Relaxed surfaces of InCd2Se8Mg5Tl (P2/m)

Miller indices refer to the conventional cell with roughly a = 7.3 Å, b = 4.2 Å, c = 30.8 Å, beta = 90.1°. A slab's termination, or an adsorbate's site, needn't be the most stable one. Unless it was free, the lattice is the bulk crystal's, which may come from another functional.

A (001) slab (8 Cd, 4 In, 20 Mg, 32 Se and 4 Tl atoms), relaxed in r2SCAN:
68
Lattice="7.2906 0 0 0 8.4117 0 0 0 45.2025" pbc="T T F"
Tl 3.674 2.005 7.567
Tl 7.239 4.302 7.595
Se 2.494 0.045 9.515
Se 2.426 4.162 9.506
Se 6.058 2.147 9.581
Se 6.125 6.262 9.585
Mg 1.27 6.35 10.415
Mg 1.237 2.067 10.497
Mg 4.888 8.371 10.469
Mg 4.854 4.241 10.556
Se 1.302 2.102 13.048
Se 1.333 6.315 12.99
Se 4.811 4.208 13.117
Se 4.838 8.405 13.057
Cd 0.031 4.229 13.94
Mg 3.679 2.084 14
Mg 3.676 6.324 14.012
Cd 0.028 8.394 13.955
Se 3.66 2.097 16.575
Se 0.042 4.211 16.594
Se 3.656 6.313 16.583
Se 0.038 8.407 16.603
Mg 4.901 0 17.417
Mg 1.229 2.104 17.43
Mg 4.901 4.205 17.4
Mg 1.23 6.308 17.447
Se 4.9 0.001 19.973
Se 1.191 2.104 20.043
Se 4.898 4.205 19.961
Se 1.196 6.308 20.055
In 7.233 0.002 21.176
In 7.227 4.205 21.171
Cd 3.725 2.106 21.281
Cd 3.735 6.306 21.286
Cd 3.556 2.1 23.916
Cd 3.565 6.312 23.921
In 0.057 4.207 24.027
In 0.064 8.411 24.031
Se 6.095 2.102 25.148
Se 2.393 -0.001 25.241
Se 2.39 4.206 25.229
Se 6.099 6.31 25.16
Mg 2.39 -0.001 27.802
Mg 6.061 2.103 27.755
Mg 2.389 4.206 27.785
Mg 6.062 6.31 27.773
Se 7.249 0.006 28.608
Se 3.634 2.107 28.619
Se 7.252 4.201 28.599
Se 3.631 6.303 28.627
Mg 3.614 2.118 31.191
Cd 7.262 4.188 31.248
Mg 3.612 6.29 31.202
Cd 7.259 0.024 31.263
Se 2.48 0.002 32.086
Se 2.453 4.199 32.146
Se 5.958 2.11 32.213
Se 5.989 6.308 32.155
Mg 2.437 0.035 34.647
Mg 2.403 4.165 34.733
Mg 6.054 6.272 34.705
Mg 6.021 2.144 34.788
Se 1.166 2.056 35.618
Se 1.233 6.353 35.621
Se 4.796 4.251 35.687
Se 4.865 8.368 35.696
Tl 0.052 0.097 37.608
Tl 3.617 6.211 37.635
